ScPtAu2 (P4/mmm)

This crystal was built from ScPtPd2 (P4/mmm; itself a constructed crystal) by replacing Pd by Au.

Method
Structure relaxed by r2SCAN in our DFT code. Relaxed separately: the hybrid HSE06 (our DFT code), PBEsol (our DFT code) and the machine-learned potential SevenNet-0.

Computing times, on virtual CPUs of a shared AMD EPYC server
Method | k-points | One run
r2SCAN (our DFT code) | 10×10×10 | 44 s on 1 CPU
r2SCAN (VASP) | 10×10×10 | not given
PBEsol (our DFT code) | 10×10×10 | 33 s on 1 CPU
r2SCAN+SOC (VASP) | 10×10×10 | not given
r2SCAN (our DFT code, second run) | 10×10×10 | 32 s on 1 CPU
r2SCAN-L (VASP) | 10×10×10 | not given
MN12-SX (VASP) | 8×8×8 | not given
HSE06 (our DFT code) | 8×8×8 | 74 s on 4 CPUs
RPA@PBEsol (VASP) | n/a | not given
SevenNet-0 | n/a | under 1 s on 1 CPU
One run is the wall time to compute the 4-atom cell from scratch, at fixed geometry with those k-points, plus any analysis of its bands, orbitals and charges, which differs between methods. MN12-SX (VASP) takes its exact exchange from every second k-point along each axis. The RPA's time for a cell covers about twenty starts of its program, on the primitive cell and several k-meshes, which count as one run.

r2SCAN: This metal's shear constants change too much with the k-mesh or smearing to give. The Fermi velocity is from interpolated bands, which at times puts it 10 to 20% too low. HSE06 tends to make a metal's bands too wide and its moments too large, so a GGA is often nearer to measurement. The density of states is a broadened average over interpolated bands, and can be 20% or more from the value at the Fermi level itself.

Properties
Property | r2SCAN | HSE06 | PBEsol | SevenNet-0
Formation energy (eV/atom) | −0.695 | −0.711 | −0.672 | −0.779
Volume per atom (Å³) | 17.24 | 17.24 | 16.82 | 17.43
Bulk modulus (GPa) | 160 | n/a | 170 | 143
Density of states at E_F (states/eV per atom) | 0.74 | 0.55 | 0.81 | n/a
Highest phonon at Γ (cm⁻¹) | n/a | 210 | 216 | 173
Mean Fermi velocity (10⁵ m/s) | 3.6 | 4.7 | 3.1 | n/a

It has no band gap in r2SCAN. It has none in MN12-SX or HSE06 either.

Stability
At 0 K, PBEsol finds no imaginary vibration at the zone centre. The RPA's numerical error is about 5 meV per atom in a crystal with a clear gap and 15 in one without (40 in a magnetic metal), or at times three times that, so it doesn't resolve smaller differences. In RPA@PBEsol (VASP), at the r2SCAN geometry and so with some strain energy, this crystal's formation energy from the elements is −0.647 eV/atom.

Structure
data_ScPtAu2
_symmetry_space_group_name_H-M 'P4/mmm'
_symmetry_Int_Tables_number 123
_cell_length_a 4.092
_cell_length_b 4.092
_cell_length_c 4.119
_cell_angle_alpha 90
_cell_angle_beta 90
_cell_angle_gamma 90
loop_
_atom_site_label
_atom_site_fract_x
_atom_site_fract_y
_atom_site_fract_z
Sc1 0 0 0
Au1 0 0.5 0.5
Pt1 0.5 0.5 0